Relaxed structures from a DFT study of an interstitial N2 molecule in amorphous InGaZnO4 of low density (4.75 g/cm³)

They can include metastable forms and reference structures, such as a clean host or a free molecule. Learned potentials proposed many of the starting structures, and made any amorphous part.

A periodic cell (Ga24In24N2O96Zn24), relaxed in r2SCAN:
170
Lattice="13.9776 0 0 0 13.9776 0 0 0 13.9776" pbc="T T T"
In 5.889 4.064 0.039
Zn 8.591 12.648 0.012
O 2.14 1.373 0.189
In 0.574 4.389 0.231
O 13.276 10.245 0.224
O 13.238 0.345 0.343
Zn 3.972 0.59 0.327
O 12.806 3.043 0.294
O 10.525 12.657 0.278
O 2.351 5.707 0.529
O 10.728 5.287 0.721
O 10.209 9.626 0.722
Ga 10.641 7.793 0.846
O 8.794 7.394 0.922
Ga 8.911 5.564 0.969
In 11.614 11.037 1.166
O 7.561 11.496 1.155
In 5.249 7.458 1.382
Zn 10.884 3.561 1.523
O 6.289 9.189 1.515
In 8.343 9.455 1.502
Ga 12.894 1.683 1.627
In 0.815 12.075 1.649
O 3.363 8.298 1.703
Ga 2.027 7 1.771
O 0.293 7.64 1.831
O 4.237 11.405 1.903
O 4.663 0.709 2.031
Ga 6.003 10.989 2.049
O 5.764 3.634 2.073
Zn 1.879 1.313 2.235
O 0.25 4.712 2.248
O 1.379 10.211 2.299
O 12.852 12.413 2.286
O 2.868 2.973 2.528
O 11.327 7.303 2.494
Ga 3.158 9.992 2.526
O 2.053 13.432 2.474
O 8.639 4.871 2.677
O 11.549 2.324 2.775
Ga 4.631 2.384 2.847
O 0.166 1.806 2.894
Zn 3.849 13.146 3.007
In 13.053 6.255 3.096
O 5.531 6.408 3.149
O 12.022 10.005 3.099
Ga 1.746 4.191 3.31
Zn 6.786 4.732 3.291
O 2.337 6.073 3.353
Zn 0.025 9.264 3.388
O 8.97 9.567 3.499
O 6.239 10.914 3.899
Ga 12.582 11.61 3.922
In 10.848 8.585 4.117
Ga 3.991 6.005 4.175
In 9.945 5.045 4.301
O 3.551 9.86 4.289
O 12.041 4.903 4.404
In 13.007 2.66 4.524
O 5.121 2.14 4.567
O 13.298 7.763 4.592
Ga 7.708 10.169 4.682
O 0.04 10.883 4.729
O 11.2 12.451 4.72
O 0.809 3.773 4.822
O 4.149 13.066 4.869
O 3.547 4.419 4.955
O 9.898 6.943 5.063
O 6.61 5.133 5.217
Zn 6.276 7.103 5.162
In 4.679 11.185 5.418
O 9.1 3.684 5.592
O 4.408 7.057 5.585
Zn 3.309 8.537 5.64
Zn 4.943 0.592 5.705
Zn 5.175 3.677 5.672
O 7.242 8.658 5.699
Zn 11.8 13.888 5.669
O 8.264 11.573 5.752
O 13.262 0.987 5.853
Zn 10.153 11.394 5.891
Zn 1.986 4.48 6.107
O 10.449 9.464 6.067
O 6.84 0.504 6.211
O 11.861 3.132 6.401
Zn 12.309 4.983 6.453
Zn 0.418 10.48 6.466
In 13.92 7.535 6.608
In 8.975 7.975 6.612
O 1.648 8.701 6.558
Zn 10.002 2.424 6.684
Ga 7.333 12.801 6.747
In 7.675 4.423 6.927
O 0.259 5.514 6.967
O 4.085 9.755 7.087
O 5.796 11.864 7.092
O 10.65 0.635 7.155
O 5.87 3.494 7.526
O 13.135 9.204 7.532
O 8.429 6.182 7.635
O 4.492 1.268 7.669
O 10.669 11.771 7.726
In 12.583 1.677 7.826
O 2.609 4.412 7.915
O 1.422 11.077 7.959
In 6.788 1.434 8.081
O 11.636 5.817 8.082
Ga 2.543 9.529 8.133
O 8.504 2.785 8.216
Zn 3.983 3.157 8.24
In 11.216 9.773 8.182
O 8.101 13.465 8.307
Zn 4.98 10.913 8.447
Ga 9.92 13.333 8.357
Ga 0.894 4.545 8.526
O 9.887 8.186 8.552
O 0.235 2.809 8.671
Ga 9.951 6.319 8.694
O 13.411 0.116 9.025
O 11.261 2.746 9.244
Ga 4.13 0.725 9.411
O 1.545 8.613 9.395
Zn 0.03 9.844 9.397
O 2.651 13.629 9.373
Ga 2.147 11.899 9.49
O 3.536 10.688 9.601
In 1.12 1.165 9.687
Ga 9.525 3.225 9.72
N 6.902 10.323 9.656
In 12.098 4.565 9.832
O 12.261 10.508 9.821
O 0.052 5.378 9.909
O 5.901 0.802 9.956
O 3.136 2.233 9.977
O 9.86 5.048 10.012
N 7.875 10.4 10.147
In 12.485 12.575 10.131
O 10.535 13.443 10.057
O 0.681 11.591 10.519
Zn 2.018 8.109 11.14
O 8.873 2.393 11.228
Zn 9.63 0.479 11.413
Zn 0.972 5.506 11.569
O 2.727 6.446 11.639
O 1.155 1.016 11.713
O 11.834 4.201 11.88
In 6.394 0.771 11.99
O 11.378 0.992 12.231
In 2.867 2.345 12.185
O 12.669 12.423 12.199
O 1.439 3.841 12.443
O 0.919 9.042 12.367
O 8.124 13.681 12.449
O 4.379 0.717 12.486
In 0.278 11.041 12.497
O 4.201 3.88 12.816
Ga 11.602 2.686 12.859
Ga 8.536 3.045 12.981
Ga 3.503 5.59 13.058
Zn 11.842 5.706 13.075
O 13.82 6.078 13.134
O 6.863 2.338 13.236
Ga 0.91 0.256 13.333
O 11.662 7.612 13.349
Ga 11.823 13.569 13.321
O 1.332 12.463 13.627
O 7.918 4.697 13.672
O 5.156 6.134 13.835
In 13.652 8.158 13.784
O 10.044 2.678 13.918

A periodic cell (Ga24In24N2O96Zn24), relaxed in HSE06:
170
Lattice="13.9776 0 0 0 13.9776 0 0 0 13.9776" pbc="T T T"
In 5.889 4.071 0.025
Zn 8.6 12.646 0.005
O 2.156 1.347 0.189
In 0.554 4.427 0.216
O 13.239 10.215 0.176
O 13.239 0.369 0.344
Zn 3.975 0.559 0.326
O 12.801 3.061 0.276
O 10.541 12.64 0.268
O 2.337 5.733 0.498
O 10.725 5.288 0.721
O 10.204 9.626 0.732
Ga 10.644 7.797 0.836
O 8.801 7.396 0.916
Ga 8.915 5.569 0.965
O 7.543 11.486 1.129
In 11.626 11.02 1.152
In 5.234 7.459 1.367
Zn 10.851 3.549 1.525
O 6.28 9.182 1.468
In 8.326 9.454 1.457
Ga 12.903 1.72 1.615
O 3.363 8.297 1.728
In 0.841 12.096 1.685
Ga 2.02 7.002 1.76
O 0.29 7.632 1.79
O 4.232 11.399 1.898
O 4.671 0.708 2.03
O 5.781 3.624 2.049
Ga 5.994 10.973 2.029
Zn 1.893 1.321 2.237
O 0.249 4.74 2.229
O 1.374 10.221 2.295
O 12.867 12.38 2.268
O 2.883 2.978 2.541
O 11.338 7.329 2.487
Ga 3.151 9.996 2.534
O 2.063 13.442 2.513
O 8.665 4.866 2.675
O 11.569 2.332 2.777
Ga 4.648 2.385 2.837
O 0.18 1.844 2.873
Zn 3.866 13.151 3.021
In 13.052 6.272 3.096
O 5.537 6.395 3.113
O 12.005 10.006 3.105
Ga 1.735 4.194 3.284
Zn 6.801 4.732 3.27
O 2.358 6.053 3.32
Zn 0.024 9.273 3.399
O 8.922 9.579 3.457
O 6.211 10.888 3.88
Ga 12.575 11.61 3.914
Ga 4.005 6.003 4.147
In 10.766 8.615 4.062
In 9.939 5.069 4.316
O 3.521 9.903 4.303
O 12.021 4.944 4.402
In 13.036 2.64 4.526
O 5.138 2.153 4.557
O 13.412 7.736 4.575
Ga 7.69 10.181 4.668
O 0.026 10.896 4.734
O 11.204 12.459 4.708
O 0.812 3.786 4.805
O 4.167 13.069 4.886
O 3.572 4.44 4.965
O 9.852 6.977 5.024
O 6.634 5.14 5.205
Zn 6.286 7.106 5.16
In 4.685 11.194 5.422
O 4.415 7.084 5.53
O 9.135 3.731 5.64
Zn 3.32 8.56 5.642
Zn 4.942 0.615 5.707
Zn 5.197 3.69 5.664
O 7.257 8.668 5.691
O 8.253 11.613 5.692
Zn 11.766 13.901 5.675
O 13.262 0.969 5.838
Zn 10.134 11.403 5.865
O 10.44 9.471 6.03
Zn 2.003 4.48 6.091
O 6.827 0.505 6.239
O 11.907 3.122 6.384
Zn 12.319 4.981 6.447
Zn 0.439 10.484 6.465
In 13.958 7.541 6.591
In 8.981 7.994 6.603
O 1.667 8.709 6.579
Zn 10.038 2.464 6.734
Ga 7.339 12.803 6.75
In 7.676 4.446 6.935
O 0.255 5.526 6.971
O 4.09 9.759 7.097
O 5.833 11.821 7.088
O 10.668 0.644 7.177
O 5.881 3.514 7.525
O 13.139 9.19 7.512
O 8.424 6.208 7.629
O 4.495 1.296 7.686
O 10.642 11.761 7.702
In 12.616 1.666 7.811
O 2.6 4.41 7.909
O 1.431 11.08 7.978
In 6.785 1.449 8.085
O 11.613 5.809 8.078
Ga 2.557 9.537 8.146
In 11.232 9.785 8.149
O 8.488 2.801 8.227
Zn 3.993 3.184 8.27
O 8.117 13.471 8.294
Ga 9.929 13.325 8.36
Ga 0.885 4.523 8.506
O 9.903 8.207 8.525
Zn 5.01 10.892 8.451
O 0.274 2.769 8.637
Ga 9.943 6.34 8.688
O 13.412 0.121 9.048
O 11.249 2.782 9.189
Ga 4.133 0.739 9.418
O 1.567 8.629 9.41
Zn 0.047 9.86 9.382
O 2.66 13.634 9.384
Ga 2.164 11.901 9.508
O 3.561 10.704 9.607
In 1.128 1.155 9.701
Ga 9.521 3.245 9.718
In 12.071 4.582 9.825
O 12.275 10.537 9.775
O 0.04 5.319 9.9
N 6.78 10.081 9.939
O 5.907 0.81 9.954
O 3.144 2.233 10.001
O 9.84 5.07 10.006
In 12.491 12.58 10.147
O 10.542 13.428 10.059
O 0.708 11.58 10.543
N 7.464 9.854 10.754
O 8.899 2.407 11.227
Zn 2.048 8.128 11.156
Zn 9.63 0.474 11.411
Zn 0.981 5.481 11.549
O 2.728 6.437 11.62
O 1.167 1.017 11.721
O 11.797 4.195 11.861
In 6.393 0.771 11.985
In 2.873 2.342 12.199
O 12.704 12.445 12.201
O 11.364 0.99 12.255
O 0.95 9.047 12.394
O 8.111 13.684 12.445
O 4.395 0.712 12.489
O 1.454 3.838 12.468
In 0.295 11.04 12.515
O 4.203 3.88 12.817
Ga 11.586 2.69 12.858
Ga 8.531 3.06 12.966
Ga 3.498 5.586 13.044
Zn 11.82 5.702 13.061
O 13.802 6.075 13.093
O 6.857 2.361 13.191
Ga 0.909 0.254 13.336
O 11.658 7.61 13.341
Ga 11.836 13.569 13.329
O 7.913 4.702 13.676
O 1.317 12.463 13.658
O 5.145 6.137 13.828
In 13.647 8.148 13.758
O 10.028 2.686 13.914
